Relaxed structures: Pnma NdGaO3(110) on P42/mnm TiO2(101)

1 cell of NdGaO3(110) on 2 of TiO2(101), with [001] along [10-1]; the film is strained by +0.7% and −3.1% in the plane and +0.6% along its normal. The learned potential PET-MAD placed the film on the substrate, for up to three pairs of terminations. DFT then relaxed up to 6 Å on each side of the interface, with the rest of the substrate held and the rest of the film rigid, and the same atoms of each slab alone.

The interface (18 Ga, 18 Nd, 118 O and 32 Ti atoms), relaxed in r2SCAN+rVV10:
186
Lattice="0 5.4581 0 -9.175 0 0 0 0 53.76" pbc="T T F"
O -8.214 1.795 6.831
O -3.626 1.795 6.831
O -7.845 4.523 6.832
O -3.257 4.523 6.832
Ti -8.947 0.342 7.636
Ti -4.359 0.342 7.636
Ti -7.109 3.07 7.636
Ti -2.522 3.07 7.636
O -5.978 1.435 8.276
O -1.391 1.435 8.276
O -5.492 4.165 8.277
O -0.904 4.165 8.277
O -8.252 0.213 9.309
O -3.664 0.213 9.309
O -7.805 2.943 9.309
O -3.218 2.943 9.309
Ti -6.774 1.361 9.989
Ti -2.187 1.361 9.989
Ti -4.694 4.089 9.986
Ti -0.107 4.089 9.986
O -5.501 2.569 10.777
O -0.913 2.569 10.777
O -5.969 5.298 10.778
O -1.381 5.298 10.778
O -7.771 1.347 11.746
O -3.183 1.347 11.746
O -8.284 4.076 11.748
O -3.697 4.076 11.748
Ti -4.588 2.554 12.514
Ti 0 2.554 12.514
Ti -6.881 5.283 12.514
Ti -2.294 5.283 12.514
O -5.485 0.998 13.271
O -0.898 0.998 13.271
O -5.983 3.727 13.271
O -1.396 3.727 13.271
O -8.277 2.507 14.244
O -3.689 2.507 14.244
O -7.779 5.237 14.244
O -3.192 5.237 14.244
Ti -4.588 0.952 15
Ti 0 0.952 15
Ti -6.881 3.681 15
Ti -2.294 3.681 15
O -5.983 2.125 15.756
O -1.396 2.125 15.756
O -5.485 4.854 15.756
O -0.898 4.854 15.756
O -8.277 0.905 16.729
O -3.689 0.905 16.729
O -7.779 3.634 16.729
O -3.192 3.634 16.729
Ti -6.881 2.078 17.485
Ti -2.294 2.078 17.485
Ti -4.588 4.807 17.485
Ti 0 4.807 17.485
O -5.983 0.522 18.242
O -1.396 0.522 18.242
O -5.485 3.251 18.242
O -0.898 3.251 18.242
O -7.779 2.032 19.215
O -3.192 2.032 19.215
O -8.277 4.761 19.215
O -3.689 4.761 19.215
Ti -6.881 0.476 19.971
Ti -2.294 0.476 19.971
Ti -4.588 3.205 19.971
Ti 0 3.205 19.971
O -5.497 1.63 20.724
O -0.865 1.634 20.698
O -6.016 4.362 20.722
O -1.41 4.364 20.668
O -7.754 0.434 21.748
O -3.195 0.452 21.669
O -3.791 3.215 21.679
O -8.315 3.172 21.798
Ti -2.316 4.247 22.3
Ti -4.653 1.456 22.445
Ti -6.844 4.331 22.415
Ti -0.037 1.62 22.598
O -1.646 2.644 23.003
O -0.869 5.383 23.122
O -5.472 0.054 23.231
O -5.979 2.748 23.232
O -3.122 4.554 24.112
O -3.74 1.659 24.236
O -7.523 4.304 24.323
O -8.527 1.431 24.39
Ti -9.12 5.046 24.738
Ti -2.612 3.026 24.844
O -0.792 3.433 25.014
Ti -6.379 2.929 25.068
Ti -4.389 0.19 25.319
O -5.019 3.908 25.66
O -5.852 1.28 25.97
O -3.174 0.391 26.63
O -0.329 5.3 26.597
O -2.502 3.055 26.73
Nd -0.282 2.103 26.832
O -7.392 3.19 26.789
Ga -1.927 4.712 27.664
Ga -6.427 1.864 27.78
O -5.501 0.445 28.531
Nd -3.512 1.9 28.635
O -8.005 1.426 28.711
O -0.671 3.535 28.748
O -1.467 0.811 28.843
Nd -7.742 4.575 28.89
O -3.225 4.223 29.008
O -5.749 3.101 29.083
Ga -0.296 1.949 29.934
Ga -4.83 4.686 29.904
O -3.936 0.792 30.715
O -8.299 3.153 30.919
Nd -1.879 4.715 30.914
O -6.416 5.057 30.966
O -8.989 0.449 31.11
Nd -6.254 1.943 31.202
O -1.714 2.381 31.167
O -4.252 3.493 31.416
Ga -3.308 1.941 32.182
Ga -7.904 4.634 32.151
O -2.465 0.341 32.937
Nd -0.314 1.852 33.141
O -4.918 1.53 33.19
O -6.862 3.398 33.245
O -0.264 4.278 33.319
O -7.379 0.604 33.387
Nd -4.755 4.63 33.443
O -2.667 3.043 33.681
Ga -6.341 1.905 34.424
Ga -1.756 4.633 34.422
O -0.842 0.766 35.165
Nd -7.933 4.638 35.403
O -5.304 3.203 35.46
O -3.247 4.987 35.527
O -5.822 0.41 35.598
Nd -3.195 1.956 35.707
O -7.767 2.279 35.658
O -1.044 3.467 35.907
Ga -0.207 1.905 36.677
Ga -4.795 4.634 36.675
O -8.543 0.341 37.442
Nd -6.392 1.852 37.645
O -1.821 1.53 37.695
O -3.765 3.398 37.75
O -6.342 4.278 37.824
O -4.282 0.604 37.892
Nd -1.658 4.63 37.948
O -8.745 3.043 38.186
Ga -3.244 1.905 38.929
Ga -7.834 4.633 38.927
O -6.92 0.766 39.67
Nd -4.836 4.638 39.907
O -2.207 3.203 39.965
O -0.15 4.987 40.032
O -2.725 0.41 40.103
Nd -0.098 1.956 40.212
O -4.67 2.279 40.162
O -7.122 3.467 40.412
Ga -6.285 1.905 41.181
Ga -1.698 4.634 41.18
O -5.398 0.351 42.021
Nd -3.283 1.871 42.192
O -0.639 3.359 42.194
O -7.812 1.55 42.291
O -1.199 0.651 42.381
O -3.164 4.258 42.467
Nd -7.759 4.605 42.459
O -5.588 3.08 42.636
Ga -0.166 1.952 43.441
Ga -4.759 4.581 43.516
O -3.89 0.672 44.301
O -6.37 4.92 44.513
O -8.934 0.454 44.592
O -1.675 2.417 44.561
O -8.257 3.124 44.565
Nd -6.237 1.89 44.662
Nd -1.799 4.762 44.661
O -4.222 3.337 45.157
Ga -3.195 1.902 45.552
Ga -7.824 4.868 45.754
O -7.252 1.021 46.627
O -2.28 0.878 46.69
Nd -0.148 1.952 46.734
O -0.006 4.229 46.821

The strained slab of Pnma NdGaO3(110) alone (18 Ga, 18 Nd and 54 O atoms), relaxed in r2SCAN+rVV10:
90
Lattice="0 5.4581 0 -9.175 0 0 0 0 33.6" pbc="T T F"
O -0.376 5.105 6.795
Nd -0.296 1.897 6.914
O -2.341 2.86 6.929
O -7.39 3.009 6.913
Ga -1.776 4.46 7.801
Ga -6.449 1.941 7.994
O -5.34 0.551 8.331
Nd -3.416 1.999 8.84
O -7.981 1.365 8.928
Nd -7.813 4.52 8.864
O -1.449 0.761 8.989
O -0.655 3.425 8.966
O -3.248 4.339 9.041
O -5.75 3.174 9.25
Ga -4.867 4.768 9.977
Ga -0.283 1.909 10.095
O -3.998 0.813 10.841
Nd -1.913 4.746 11.042
O -6.468 5.146 10.981
O -8.319 3.167 11.091
O -9.054 0.483 11.317
O -1.776 2.399 11.258
Nd -6.278 2.012 11.356
O -4.255 3.548 11.517
Ga -3.325 1.984 12.316
Ga -7.919 4.681 12.252
O -2.474 0.39 13.066
O -4.927 1.579 13.319
Nd -0.323 1.901 13.269
O -6.871 3.447 13.374
O -0.273 4.327 13.448
O -7.388 0.653 13.515
Nd -4.764 4.679 13.572
O -2.676 3.092 13.81
Ga -6.35 1.954 14.553
Ga -1.765 4.682 14.551
O -0.851 0.815 15.294
Nd -7.942 4.686 15.531
O -5.313 3.252 15.589
O -5.831 0.459 15.727
O -3.255 5.036 15.656
Nd -3.203 2.006 15.836
O -7.776 2.328 15.787
O -1.053 3.516 16.036
Ga -0.215 1.954 16.805
Ga -4.804 4.683 16.804
O -8.552 0.39 17.571
O -1.83 1.579 17.824
Nd -6.401 1.901 17.774
O -3.774 3.447 17.878
O -4.291 0.653 18.02
O -6.351 4.327 17.953
Nd -1.667 4.679 18.077
O -8.754 3.092 18.315
Ga -3.253 1.954 19.057
Ga -7.843 4.682 19.056
O -6.929 0.815 19.798
Nd -4.845 4.686 20.036
O -2.216 3.252 20.094
O -2.734 0.459 20.232
O -0.158 5.036 20.161
Nd -0.106 2.006 20.341
O -4.679 2.328 20.291
O -7.131 3.516 20.541
Ga -6.293 1.954 21.31
Ga -1.707 4.683 21.309
O -5.407 0.401 22.149
Nd -3.292 1.92 22.321
O -0.648 3.408 22.323
O -7.821 1.599 22.42
O -1.208 0.7 22.51
O -3.172 4.307 22.596
Nd -7.768 4.654 22.588
O -5.597 3.129 22.765
Ga -0.175 2.001 23.57
Ga -4.768 4.63 23.645
O -3.899 0.721 24.43
O -6.379 4.969 24.642
O -8.943 0.503 24.721
O -1.684 2.466 24.69
O -8.266 3.173 24.694
Nd -6.245 1.939 24.791
Nd -1.808 4.811 24.79
O -4.231 3.386 25.286
Ga -3.204 1.951 25.681
Ga -7.832 4.917 25.882
O -2.288 0.927 26.819
O -7.261 1.07 26.756
Nd -0.157 2.001 26.863
O -0.015 4.278 26.95

The strained slab of Pnma NdGaO3(110) alone (18 Ga, 18 Nd and 54 O atoms), relaxed in r2SCAN+rVV10:
90
Lattice="0 5.4581 0 -9.175 0 0 0 0 34.56" pbc="T T F"
O -7.347 2.359 6.891
Nd -0.364 2.824 7.18
O -0.254 5.138 7.39
O -2.569 3.684 7.581
Ga -6.497 2.717 8.382
Ga -1.906 5.257 8.379
O -1.035 1.583 9.011
Nd -8.13 0.045 9.316
O -5.441 3.915 9.252
O -3.372 0.431 9.414
O -8.055 3.164 9.443
O -6.089 1.272 9.506
Nd -3.307 2.759 9.536
O -1.242 4.294 9.904
Ga -4.964 5.431 10.393
Ga -0.395 2.707 10.591
O -8.691 1.128 11.287
O -3.948 4.152 11.532
O -1.958 2.292 11.624
Nd -6.565 2.68 11.558
O -6.482 5.025 11.667
O -4.527 1.394 11.76
Nd -1.906 5.421 11.825
O -8.899 3.823 12.054
Ga -3.477 2.707 12.763
Ga -8.05 5.417 12.777
O -7.214 1.55 13.542
Nd -5.062 0.039 13.745
O -0.491 0.362 13.794
O -2.436 3.951 13.849
O -5.013 3.072 13.924
O -2.953 1.287 13.991
Nd -0.329 2.719 14.048
O -7.416 4.306 14.285
Ga -6.504 2.717 15.027
Ga -1.915 5.445 15.028
O -5.59 1.125 15.769
Nd -3.507 2.712 16.007
O -7.995 2.362 16.131
O -0.877 4.146 16.064
O -1.396 1.481 16.203
O -3.34 5.071 16.262
Nd -7.943 5.393 16.311
O -5.793 3.883 16.512
Ga -0.369 2.716 17.279
Ga -4.955 5.445 17.281
O -4.117 1.55 18.046
Nd -1.966 0.039 18.25
O -6.569 0.362 18.299
O -1.916 3.072 18.428
O -8.514 3.951 18.354
O -9.031 1.287 18.496
Nd -6.406 2.719 18.552
O -4.319 4.306 18.79
Ga -3.407 2.717 19.531
Ga -7.993 5.445 19.533
O -2.493 1.125 20.274
Nd -0.41 2.712 20.512
O -4.898 2.362 20.636
O -6.955 4.146 20.569
O -7.474 1.481 20.707
O -0.243 5.071 20.767
Nd -4.846 5.393 20.816
O -2.696 3.883 21.016
Ga -6.447 2.716 21.784
Ga -1.858 5.445 21.786
O -1.067 1.591 22.561
O -5.447 4.047 22.823
Nd -7.978 5.451 22.807
O -7.955 3.065 22.946
O -3.404 0.304 22.955
O -5.869 1.315 23.035
Nd -3.389 2.706 23.014
O -1.183 4.291 23.277
Ga -0.337 2.721 24.006
Ga -4.957 5.431 24.198
O -8.71 1.139 24.721
Nd -6.549 2.671 25.139
O -3.941 4.075 25.141
O -1.825 2.359 25.221
O -6.559 5.066 25.164
Nd -1.843 5.386 25.269
O -4.369 1.397 25.369
O -8.82 3.846 25.591
Ga -8.052 0.164 26.228
Ga -3.424 2.672 26.255
O -7.373 1.727 27.063
O -0.528 0.251 27.225
Nd -0.419 2.611 27.465
O -2.65 2.919 27.808
